Relaxed structures: Pnma Ru2Si(100) on I-42d CaGeN2(110)

2 cells of Ru2Si(100) on 2 of CaGeN2(110), with [001] along [001]; the film is strained by −4.0% and −4.3% in the plane and +6.2% along its normal. The learned potential PET-MAD placed the film on the substrate, for up to three pairs of terminations. DFT then relaxed up to 6 Å on each side of the interface, with the rest of the substrate held and the rest of the film rigid, and the same atoms of each slab alone.

The interface (20 Ca, 20 Ge, 40 N, 40 Ru and 20 Si atoms), relaxed in r2SCAN+rVV10:
140
Lattice="4.7829 5.2024 0 -5.6585 5.2024 0 0 0 46.08" pbc="T T F"
N -1.211 5.138 6.819
N 4.01 5.138 6.819
Ca -0.342 2.442 6.945
Ca -0.779 7.644 6.945
Ge -2.823 5.354 7.455
Ge 2.398 5.353 7.455
N -3.797 6.898 7.549
N 1.424 6.898 7.549
N -3.385 4.334 8.851
N 1.835 4.334 8.851
Ca -5.529 5.261 9.046
Ca -0.309 5.261 9.046
Ge 2.38 2.594 9.108
Ge 1.943 7.796 9.108
N -1.043 2.167 9.344
N -1.481 7.369 9.344
N 1.563 2.141 10.708
N 1.125 7.343 10.708
Ge -0.22 2.609 10.979
Ca -2.995 5.225 11.031
Ca 2.226 5.225 11.031
Ge -0.658 7.811 10.979
N -0.801 4.347 11.29
N -1.239 9.55 11.29
N -0.593 1.745 12.601
N -1.031 6.947 12.601
Ge 0 0 12.905
Ca -2.829 2.601 12.905
Ca 2.391 2.601 12.905
Ge -0.438 5.202 12.905
N -3.87 4.758 13.21
N 1.351 4.758 13.21
N -1.26 4.758 14.523
N 3.961 4.758 14.523
Ca -0.219 2.601 14.827
Ge -3.048 5.202 14.827
Ge 2.173 5.202 14.827
Ca -0.657 7.803 14.827
N -3.641 6.947 15.131
N 1.58 6.947 15.131
N -3.422 4.346 16.444
N 1.799 4.346 16.444
Ca 0 0 16.749
Ge -2.829 2.601 16.749
Ge 2.391 2.601 16.749
Ca -0.438 5.202 16.749
N -1.041 2.157 17.053
N -1.479 7.359 17.053
N 1.57 2.157 18.366
N 1.132 7.359 18.366
Ge -0.219 2.601 18.67
Ca -3.048 5.202 18.67
Ca 2.173 5.202 18.67
Ge -0.657 7.803 18.67
N -0.812 4.346 18.974
N -1.249 9.549 18.974
N -1.138 6.902 20.241
N -0.503 1.777 20.314
Ge -0.018 0.021 20.596
Ca -2.724 2.564 20.632
Ca 2.327 2.697 20.563
Ge -0.44 5.192 20.574
N -3.974 4.543 20.923
N 1.398 4.962 20.894
N -1.319 4.514 22.048
N 3.97 4.934 22.292
Ca -0.575 7.986 22.305
Ge -3.049 5.147 22.416
Ge 2.16 5.278 22.567
N -3.603 6.895 22.602
Ca -0.314 2.317 22.731
N 1.488 6.957 23.034
N 1.737 4.154 24.037
Ca -0.579 5.245 24.144
N -3.136 4.471 24.196
Ge -3.254 7.488 24.335
N -1.347 7.569 24.39
Ca -1.007 10.04 24.744
Ge 1.799 7.866 24.752
N -1.211 1.909 25.017
Si 1.658 4.518 25.794
Ru -3.067 5.572 26.01
Si -1.169 7.242 26.101
Ru 0.021 2.732 26.281
Ru 3.006 6.048 26.996
Ru 0.455 8.615 27.064
Ru 2.637 2.925 27.244
Ru -0.027 5.442 27.154
Ru -1.843 3.548 27.75
Ru -4.785 6.075 27.803
Si -2.46 5.742 28.42
Si 1.406 7.025 28.548
Si -1.514 9.624 28.47
Si 0.333 3.057 28.729
Ru -0.925 7.391 29.1
Ru 1.861 4.772 29.172
Ru -3.822 4.246 29.847
Ru -1.086 1.567 29.887
Ru -0.793 4.771 30.014
Ru -3.541 7.291 30.024
Ru -1.724 9.377 30.833
Ru 1.088 6.787 30.872
Si -2.139 3.259 31.349
Si -4.96 5.838 31.349
Si -1.135 7.2 31.515
Si 1.711 4.605 31.555
Ru 0.134 2.881 31.956
Ru -2.691 5.484 31.986
Ru 3.164 6.171 32.767
Ru 0.335 8.772 32.767
Ru -0.178 5.391 32.942
Ru -3.008 7.993 32.942
Ru -1.922 3.486 33.719
Ru -4.751 6.087 33.719
Si 1.283 6.966 34.096
Si -1.547 9.567 34.096
Si 0.34 3.106 34.339
Si -2.489 5.707 34.339
Ru 1.888 4.79 34.788
Ru -0.941 7.391 34.788
Ru -1.052 1.593 35.624
Ru -3.881 4.194 35.624
Ru -0.702 4.808 35.766
Ru -3.531 7.409 35.766
Ru 1.123 6.8 36.473
Ru -1.707 9.401 36.473
Si -2.11 3.283 36.991
Si -4.939 5.884 36.991
Si 1.667 4.555 37.122
Si -1.162 7.156 37.122
Ru 0.141 2.894 37.923
Ru -2.688 5.495 37.923
Ru 3.137 6.15 38.302
Ru 0.308 8.752 38.302
Ru -0.125 5.449 38.49
Ru -2.954 8.05 38.49
Ru -1.883 3.532 39.278
Ru -4.712 6.133 39.278
Si 1.299 6.993 39.499
Si -1.53 9.594 39.499

The strained slab of Pnma Ru2Si(100) alone (40 Ru and 20 Si atoms), relaxed in r2SCAN+rVV10:
60
Lattice="4.7829 5.2024 0 -5.6585 5.2024 0 0 0 26.88" pbc="T T F"
Si 1.631 4.524 6.62
Si -1.197 7.126 6.627
Ru 0.033 2.786 6.956
Ru -2.795 5.389 6.955
Ru 3.031 6.046 7.71
Ru 0.204 8.65 7.71
Ru -0.135 5.44 7.888
Ru -2.966 8.044 7.888
Ru -1.985 3.429 8.29
Ru -4.814 6.031 8.29
Si 0.303 3.079 9.227
Si -2.526 5.681 9.226
Si 1.296 6.999 9.152
Si -1.533 9.6 9.152
Ru 1.833 4.742 9.83
Ru -0.996 7.344 9.828
Ru -1.081 1.574 10.505
Ru -3.909 4.176 10.504
Ru -0.821 4.696 10.626
Ru -3.65 7.297 10.626
Ru 1.064 6.747 11.499
Ru -1.765 9.348 11.499
Si -2.179 3.22 11.986
Si -5.008 5.821 11.986
Si 1.662 4.56 12.193
Si -1.168 7.161 12.191
Ru 0.088 2.848 12.608
Ru -2.741 5.449 12.608
Ru 3.122 6.136 13.411
Ru 0.293 8.737 13.411
Ru -0.221 5.357 13.586
Ru -3.05 7.958 13.586
Ru -1.965 3.451 14.364
Ru -4.794 6.052 14.364
Si 1.24 6.932 14.74
Si -1.589 9.533 14.74
Si 0.298 3.071 14.983
Si -2.531 5.672 14.983
Ru 1.845 4.756 15.433
Ru -0.984 7.357 15.433
Ru -1.094 1.559 16.269
Ru -3.924 4.16 16.269
Ru -0.745 4.774 16.411
Ru -3.574 7.375 16.411
Ru 1.08 6.765 17.117
Ru -1.749 9.366 17.117
Si -2.152 3.248 17.635
Si -4.981 5.849 17.635
Si 1.625 4.52 17.766
Si -1.204 7.122 17.766
Ru 0.099 2.859 18.567
Ru -2.731 5.46 18.567
Ru 3.095 6.116 18.946
Ru 0.265 8.717 18.946
Ru -0.167 5.414 19.135
Ru -2.997 8.015 19.135
Ru -1.925 3.497 19.923
Ru -4.754 6.098 19.923
Si 1.257 6.958 20.143
Si -1.572 9.56 20.143

The interface (20 Ca, 20 Ge, 40 N, 40 Ru and 20 Si atoms), relaxed in r2SCAN+rVV10:
140
Lattice="4.7829 5.2024 0 -5.6585 5.2024 0 0 0 46.08" pbc="T T F"
N -1.211 5.138 6.688
N 4.01 5.138 6.688
Ca -0.342 2.442 6.814
Ca -0.779 7.644 6.814
Ge -2.823 5.354 7.323
Ge 2.398 5.353 7.323
N -3.797 6.898 7.418
N 1.424 6.898 7.418
N -3.385 4.334 8.719
N 1.835 4.334 8.719
Ca -5.529 5.261 8.914
Ca -0.309 5.261 8.914
Ge 2.38 2.594 8.976
Ge 1.943 7.796 8.976
N -1.043 2.167 9.212
N -1.481 7.369 9.212
N 1.563 2.141 10.576
N 1.125 7.343 10.576
Ge -0.22 2.609 10.847
Ge -0.658 7.811 10.847
Ca -2.995 5.225 10.9
Ca 2.226 5.225 10.9
N -0.801 4.347 11.159
N -1.239 9.55 11.159
N -0.593 1.745 12.47
N -1.031 6.947 12.47
Ge 0 0 12.774
Ca -2.829 2.601 12.774
Ca 2.391 2.601 12.774
Ge -0.438 5.202 12.774
N -3.87 4.758 13.078
N 1.351 4.758 13.078
N -1.26 4.758 14.391
N 3.961 4.758 14.391
Ca -0.219 2.601 14.695
Ge -3.048 5.202 14.695
Ge 2.173 5.202 14.695
Ca -0.657 7.803 14.695
N -3.641 6.947 15
N 1.58 6.947 15
N -3.422 4.346 16.313
N 1.799 4.346 16.313
Ca 0 0 16.617
Ge -2.829 2.601 16.617
Ge 2.391 2.601 16.617
Ca -0.438 5.202 16.617
N -1.041 2.157 16.921
N -1.479 7.359 16.921
N 1.57 2.157 18.235
N 1.132 7.359 18.235
Ge -0.219 2.601 18.539
Ca -3.048 5.202 18.539
Ca 2.173 5.202 18.539
Ge -0.657 7.803 18.539
N -0.812 4.346 18.843
N -1.249 9.549 18.843
N -1.095 6.915 20.102
N -0.526 1.766 20.189
Ca -2.728 2.647 20.418
Ca 2.365 2.614 20.434
Ge -0.434 5.209 20.448
Ge 4.767 5.2 20.483
N 1.344 4.753 20.739
N -3.897 4.692 20.81
N 3.925 4.722 22.08
N -1.232 4.813 22.084
Ca -0.702 7.777 22.28
Ge -3.017 5.21 22.367
Ge 2.141 5.189 22.365
Ca -0.116 2.691 22.472
N 1.635 6.971 22.539
N -3.543 6.95 22.641
N 1.511 4.332 23.913
N -3.203 4.285 24.056
Ge 2.052 7.693 24.134
Ge 2.279 2.646 24.308
Ca -0.814 10.146 24.37
Ca -0.725 5.405 24.463
N -1.466 7.814 24.511
N -0.859 1.962 24.603
Ru 0.596 2.038 26.081
Ru -2.803 4.241 26.202
Ru 1.411 4.831 26.215
Ru 2.745 6.885 26.236
Ru -1.632 8.092 26.464
Si -3.112 6.391 27.171
Si -0.665 3.555 27.331
Si 0.598 7.559 27.344
Si 3.373 4.911 27.647
Ru -4.764 4.718 27.737
Ru -0.971 5.768 27.861
Ru 1.757 3.249 28.183
Ru -0.275 1.541 28.821
Ru -2.636 3.669 28.879
Ru 1.6 5.94 28.895
Ru -1.434 8.242 29.225
Ru -3.268 6.226 29.548
Ru -0.152 3.997 29.818
Si -4.726 4.618 30.283
Si -0.942 6.096 30.309
Si -1.817 2.15 30.45
Si 2.011 3.287 30.546
Ru 3.5 5.083 30.958
Ru 0.675 7.667 31.007
Ru 0.507 1.809 31.688
Ru -2.297 4.476 31.682
Ru 0.944 5.111 31.942
Ru -1.885 7.712 31.942
Ru 2.682 7.019 32.721
Ru -0.147 9.621 32.721
Si -0.52 3.537 33.096
Si -3.35 6.138 33.096
Si 3.286 4.838 33.407
Si 0.456 7.439 33.407
Ru 1.705 3.118 33.784
Ru -1.124 5.719 33.784
Ru -0.082 1.174 34.598
Ru -2.912 3.775 34.598
Ru 1.453 5.68 34.785
Ru -1.376 8.281 34.785
Ru -0.359 3.713 35.455
Ru -3.188 6.314 35.455
Si -1.889 2.05 36.101
Si 1.904 3.333 36.13
Si -4.718 4.651 36.101
Si -0.926 5.934 36.13
Ru 3.459 5.026 36.685
Ru 0.63 7.627 36.685
Ru 0.468 1.774 37.321
Ru -2.361 4.375 37.321
Ru 0.842 5.015 37.574
Ru -1.988 7.616 37.574
Ru 2.612 6.946 38.449
Ru -0.217 9.547 38.449
Si -0.571 3.487 38.783
Si -3.401 6.088 38.783
Si 3.096 4.635 38.973
Si 0.266 7.236 38.973
Ru 1.588 2.996 39.541
Ru -1.241 5.597 39.541

The strained slab of Pnma Ru2Si(100) alone (40 Ru and 20 Si atoms), relaxed in r2SCAN+rVV10:
60
Lattice="4.7829 5.2024 0 -5.6585 5.2024 0 0 0 26.88" pbc="T T F"
Ru 0.341 1.585 6.808
Ru -2.53 4.169 6.807
Ru -1.591 8.042 6.94
Ru 1.067 5.165 6.963
Ru 2.685 6.974 6.998
Si -3.08 6.386 7.581
Si -0.528 3.494 7.924
Si 3.416 4.885 7.941
Si 0.523 7.527 7.895
Ru -4.681 4.644 8.207
Ru 1.772 3.195 8.547
Ru -1.007 5.752 8.515
Ru -0.216 1.407 9.395
Ru -2.629 3.612 9.392
Ru 1.61 5.817 9.504
Ru -1.416 8.192 9.643
Ru -3.254 6.191 10.032
Ru -0.16 3.888 10.367
Si -4.73 4.588 10.755
Si -1.812 2.086 10.947
Si 2.036 3.269 10.922
Si -0.945 6.022 10.897
Ru 3.506 5.034 11.477
Ru 0.681 7.631 11.482
Ru 0.548 1.784 12.179
Ru -2.311 4.422 12.177
Ru 0.957 5.085 12.428
Ru -1.872 7.686 12.428
Ru 2.696 6.993 13.208
Ru -0.134 9.594 13.208
Si -0.507 3.511 13.582
Si -3.336 6.112 13.582
Si 3.299 4.812 13.893
Si 0.47 7.413 13.893
Ru 1.719 3.092 14.27
Ru -1.11 5.693 14.27
Ru -0.069 1.147 15.084
Ru -2.898 3.749 15.084
Ru 1.466 5.654 15.271
Ru -1.363 8.255 15.271
Ru -0.346 3.686 15.941
Ru -3.175 6.288 15.941
Si -1.875 2.023 16.587
Si 1.917 3.307 16.616
Si -4.704 4.625 16.587
Si -0.912 5.908 16.616
Ru 3.472 5 17.171
Ru 0.643 7.601 17.171
Ru 0.481 1.748 17.807
Ru -2.348 4.349 17.807
Ru 0.855 4.989 18.06
Ru -1.974 7.59 18.06
Ru 2.626 6.92 18.935
Ru -0.204 9.521 18.935
Si -0.558 3.461 19.269
Si -3.387 6.062 19.269
Si 3.109 4.608 19.459
Si 0.28 7.209 19.459
Ru 1.602 2.969 20.027
Ru -1.227 5.571 20.027

The interface (20 Ca, 20 Ge, 40 N, 40 Ru and 20 Si atoms), relaxed in r2SCAN+rVV10:
140
Lattice="4.7829 5.2024 0 -5.6585 5.2024 0 0 0 46.08" pbc="T T F"
N -1.211 5.138 6.802
N 4.01 5.138 6.802
Ca -0.342 2.442 6.928
Ca -0.779 7.644 6.928
Ge -2.823 5.354 7.437
Ge 2.398 5.353 7.437
N -3.797 6.898 7.532
N 1.424 6.898 7.532
N -3.385 4.334 8.833
N 1.835 4.334 8.833
Ca -5.529 5.261 9.028
Ca -0.309 5.261 9.028
Ge 2.38 2.594 9.09
Ge 1.943 7.796 9.09
N -1.043 2.167 9.326
N -1.481 7.369 9.326
N 1.563 2.141 10.691
N 1.125 7.343 10.691
Ge -0.22 2.609 10.961
Ca -2.995 5.225 11.014
Ca 2.226 5.225 11.014
Ge -0.658 7.811 10.961
N -0.801 4.347 11.273
N -1.239 9.55 11.273
N -0.593 1.745 12.584
N -1.031 6.947 12.584
Ge 0 0 12.888
Ca -2.829 2.601 12.888
Ca 2.391 2.601 12.888
Ge -0.438 5.202 12.888
N -3.87 4.758 13.192
N 1.351 4.758 13.192
N -1.26 4.758 14.505
N 3.961 4.758 14.505
Ca -0.219 2.601 14.81
Ge -3.048 5.202 14.81
Ge 2.173 5.202 14.81
Ca -0.657 7.803 14.81
N -3.641 6.947 15.114
N 1.58 6.947 15.114
N -3.422 4.346 16.427
N 1.799 4.346 16.427
Ca 0 0 16.731
Ge -2.829 2.601 16.731
Ge 2.391 2.601 16.731
Ca -0.438 5.202 16.731
N -1.041 2.157 17.035
N -1.479 7.359 17.035
N 1.57 2.157 18.349
N 1.132 7.359 18.349
Ge -0.219 2.601 18.653
Ca -3.048 5.202 18.653
Ca 2.173 5.202 18.653
Ge -0.657 7.803 18.653
N -0.812 4.346 18.957
N -1.249 9.549 18.957
N -0.63 1.723 20.23
N -1.026 6.944 20.271
Ca 2.442 2.7 20.497
Ge -0.436 5.192 20.576
Ge 4.773 5.209 20.578
Ca 1.927 7.777 20.604
N -3.922 4.675 20.887
N 1.378 4.82 20.919
N -1.309 4.63 22.105
N 3.998 4.904 22.277
Ge -3.057 5.217 22.445
Ca -0.255 2.428 22.458
Ca -0.699 7.872 22.483
Ge 2.191 5.262 22.557
N -3.531 7.017 22.582
N 1.523 6.972 22.882
N 1.958 4.326 24.226
N -3.385 4.497 24.175
Ca -0.444 5.095 24.255
Ge -3.322 7.686 24.295
N -1.5 7.207 24.608
Ge 1.82 7.842 24.56
N -1.026 2.52 24.653
Ca 4.604 5.025 24.769
Ru -2.823 5.798 25.888
Ru 0.141 2.72 26.117
Ru 1.866 4.855 26.375
Ru -0.666 7.453 26.391
Si -4.05 3.971 27.113
Si 3.29 6.466 27.23
Si -3.018 7.966 27.192
Si -0.247 5.285 27.256
Ru -4.697 6.221 27.741
Ru -1.802 3.626 27.759
Ru -1.658 9.456 28.488
Ru 1.149 6.798 28.575
Ru -1.968 6.317 28.66
Ru 0.86 3.62 28.771
Ru -1.021 1.637 29.499
Ru -3.848 4.242 29.465
Si 2.238 5.153 30.047
Si -0.592 7.788 30.044
Si -1.548 3.899 30.058
Si -4.375 6.505 30.065
Ru -0.029 5.558 30.701
Ru -2.837 8.157 30.703
Ru 1.826 7.577 31.421
Ru -0.993 10.176 31.409
Ru -2.624 5.562 31.527
Ru 0.224 2.985 31.559
Ru 2.045 4.964 32.426
Ru -0.784 7.566 32.426
Si -1.158 1.482 32.8
Si -3.987 4.083 32.8
Si -0.181 5.384 33.111
Si -3.01 7.985 33.111
Ru -1.761 3.664 33.488
Ru -4.59 6.265 33.488
Ru 1.256 6.945 34.272
Ru -1.573 9.546 34.272
Ru 0.788 3.596 34.45
Ru -2.041 6.197 34.45
Ru -0.984 1.67 35.189
Ru -3.813 4.271 35.189
Si 2.241 5.179 35.661
Si -0.588 7.78 35.661
Si -1.583 3.856 35.867
Si -4.412 6.457 35.867
Ru -0.023 5.555 36.292
Ru -2.852 8.156 36.292
Ru 1.753 7.487 37.01
Ru -1.076 10.088 37.01
Ru 0.273 3.036 37.24
Ru -2.556 5.637 37.24
Ru 2.01 4.928 38.038
Ru -0.819 7.529 38.038
Si -1.179 1.458 38.546
Si -4.008 4.059 38.546
Si -0.252 5.31 38.705
Si -3.081 7.911 38.705
Ru -1.778 3.645 39.066
Ru -4.607 6.247 39.066
Ru 1.286 6.979 39.517
Ru -1.543 9.58 39.517

The strained slab of Pnma Ru2Si(100) alone (40 Ru and 20 Si atoms), relaxed in r2SCAN+rVV10:
60
Lattice="4.7829 5.2024 0 -5.6585 5.2024 0 0 0 26.88" pbc="T T F"
Ru 0.17 2.865 6.765
Ru -2.659 5.466 6.765
Ru 1.909 4.756 7.022
Ru -0.92 7.357 7.022
Si 3.399 6.378 7.645
Si 0.57 8.979 7.645
Si -0.239 5.259 7.713
Si -3.068 7.86 7.71
Ru -1.85 3.508 8.188
Ru -4.68 6.108 8.188
Ru 1.137 6.756 9.022
Ru -1.693 9.356 9.021
Ru 0.769 3.515 9.267
Ru -2.062 6.117 9.267
Ru -1.067 1.52 9.973
Ru -3.896 4.121 9.973
Si -1.585 3.795 10.549
Si 2.187 5.059 10.531
Si -4.414 6.396 10.548
Si -0.642 7.66 10.531
Ru -0.054 5.461 11.176
Ru -2.883 8.062 11.177
Ru 1.789 7.466 11.893
Ru -1.04 10.067 11.893
Ru 0.185 2.881 12.028
Ru -2.645 5.482 12.028
Ru 2.007 4.863 12.904
Ru -0.822 7.464 12.904
Si -1.196 1.38 13.278
Si -4.025 3.982 13.278
Si -0.219 5.282 13.589
Si -3.048 7.884 13.589
Ru -1.799 3.562 13.966
Ru -4.628 6.164 13.966
Ru 1.218 6.843 14.75
Ru -1.611 9.444 14.75
Ru 0.75 3.495 14.928
Ru -2.079 6.096 14.928
Ru -1.022 1.568 15.667
Ru -3.851 4.169 15.667
Si 2.203 5.077 16.139
Si -0.626 7.678 16.139
Si -1.621 3.754 16.346
Si -4.45 6.355 16.346
Ru -0.061 5.453 16.771
Ru -2.891 8.054 16.771
Ru 1.715 7.385 17.488
Ru -1.114 9.986 17.488
Ru 0.235 2.934 17.718
Ru -2.594 5.535 17.718
Ru 1.972 4.826 18.516
Ru -0.857 7.428 18.516
Si -1.217 1.356 19.024
Si -4.046 3.957 19.024
Si -0.29 5.208 19.183
Si -3.119 7.809 19.183
Ru -1.816 3.544 19.544
Ru -4.645 6.145 19.544
Ru 1.248 6.877 19.995
Ru -1.581 9.478 19.995
